Relaxed structures: Fm-3m ScSe(100) on P21/c Pd7Se2(001)

2 cells of ScSe(100) on 1 of Pd7Se2(001), with [010] along [010]; the film is strained by +2.1% and −1.6% in the plane and +0.2% along its normal. The learned potential PET-MAD placed the film on the substrate, for up to three pairs of terminations. DFT then relaxed up to 6 Å on each side of the interface, with the rest of the substrate held and the rest of the film rigid, and the same atoms of each slab alone.

The interface (21 Pd, 10 Sc and 16 Se atoms), relaxed in r2SCAN+rVV10:
47
Lattice="5.3641 0 0 0 5.5676 0 0 0 40.32" pbc="T T F"
Se 4.343 0.734 6.812
Pd 0.04 2.848 7.529
Pd 2.725 2.048 8.008
Pd 0.826 0.006 8.189
Pd 3.553 4.781 8.674
Se 1.523 3.588 9.499
Pd 4.818 1.934 9.962
Pd 2.137 0.941 10.458
Pd 5.297 4.821 10.964
Pd 2.966 3.422 11.559
Se 3.905 0.992 12.148
Pd 0.531 2.441 12.408
Pd 1.84 5.489 12.96
Pd 4.522 4.734 13.761
Pd 3.213 2.215 14.313
Se 1.223 3.664 14.573
Pd 0.423 1.244 15.067
Pd 2.637 5.245 15.748
Pd 4.884 3.65 16.309
Se 4.182 1.197 16.916
Pd 2.146 2.629 17.017
Pd 0.835 0.05 17.847
Pd 3.532 4.852 18.465
Pd 5.05 2.559 18.841
Se 1.616 3.877 19.584
Pd 2.552 1.514 19.65
Pd 5.192 0.324 20.375
Sc 0.142 2.618 21.533
Sc 2.686 5.385 21.598
Se 2.795 2.481 22.61
Se 0.072 5.134 22.7
Se 0.072 2.424 25.32
Sc 2.756 2.416 25.299
Se 2.742 5.204 25.321
Sc 0.056 5.224 25.357
Sc 0.069 2.42 28.071
Se 2.751 2.42 28.071
Se 0.069 5.204 28.071
Sc 2.751 5.204 28.071
Se 0.064 2.409 30.719
Se 2.746 5.193 30.719
Sc 2.747 2.409 30.862
Sc 0.065 5.193 30.862
Sc 0.062 2.415 33.284
Sc 2.745 5.199 33.284
Se 2.744 2.414 33.644
Se 0.062 5.197 33.644

The strained slab of Fm-3m ScSe(100) alone (10 Sc and 10 Se atoms), relaxed in r2SCAN+rVV10:
20
Lattice="5.3641 0 0 0 5.5676 0 0 0 25.6" pbc="T T F"
Se 2.76 2.372 7.128
Se 0.077 5.154 7.128
Sc 0.077 2.37 7.568
Sc 2.76 5.157 7.568
Sc 2.759 2.37 9.931
Sc 0.077 5.158 9.931
Se 0.077 2.374 10.157
Se 2.759 5.155 10.157
Sc 0.077 2.379 12.808
Se 2.76 2.379 12.808
Se 0.077 5.163 12.808
Sc 2.76 5.163 12.808
Se 0.072 2.369 15.455
Se 2.754 5.153 15.455
Sc 2.756 2.369 15.599
Sc 0.074 5.152 15.599
Sc 0.071 2.374 18.02
Sc 2.753 5.158 18.02
Se 2.753 2.373 18.38
Se 0.07 5.157 18.38

The interface (21 Pd, 10 Sc and 16 Se atoms), relaxed in r2SCAN+rVV10:
47
Lattice="5.3641 0 0 0 5.5676 0 0 0 40.32" pbc="T T F"
Se 4.438 0.881 6.96
Pd 2.882 4.628 7.182
Pd 5.252 3.014 7.913
Pd 2.645 1.944 8.266
Pd 0.594 0.015 8.647
Pd 3.463 4.618 9.691
Se 1.393 3.397 9.899
Pd 4.702 1.877 10.355
Pd 2.043 1.083 10.882
Pd 0.065 4.825 11.476
Pd 3.115 3.37 12.163
Se 3.905 0.992 12.612
Pd 0.531 2.441 12.872
Pd 1.84 5.489 13.424
Pd 4.522 4.734 14.225
Pd 3.213 2.215 14.777
Se 1.219 3.642 14.969
Pd 0.497 1.255 15.482
Pd 2.643 5.144 16.224
Pd 4.955 3.622 16.822
Se 4.142 1.206 17.212
Pd 2.197 2.647 17.64
Pd 0.764 0.147 18.231
Pd 3.602 4.949 19.019
Pd 4.843 2.368 19.375
Se 1.486 3.925 19.778
Pd 2.258 1.529 20.172
Sc 5.084 0.188 21.043
Sc 2.277 3.281 22.264
Se 2.367 0.439 22.436
Se 4.946 3.251 22.477
Sc 2.295 0.54 25.127
Se 4.975 0.5 25.137
Se 2.276 3.303 25.109
Sc 4.954 3.276 25.134
Se 2.291 0.5 27.873
Sc 4.973 0.5 27.873
Sc 2.291 3.283 27.873
Se 4.973 3.283 27.873
Se 4.968 0.489 30.521
Se 2.286 3.273 30.521
Sc 2.287 0.489 30.664
Sc 4.969 3.273 30.664
Sc 4.966 0.494 33.086
Sc 2.284 3.278 33.086
Se 2.284 0.493 33.446
Se 4.966 3.277 33.446
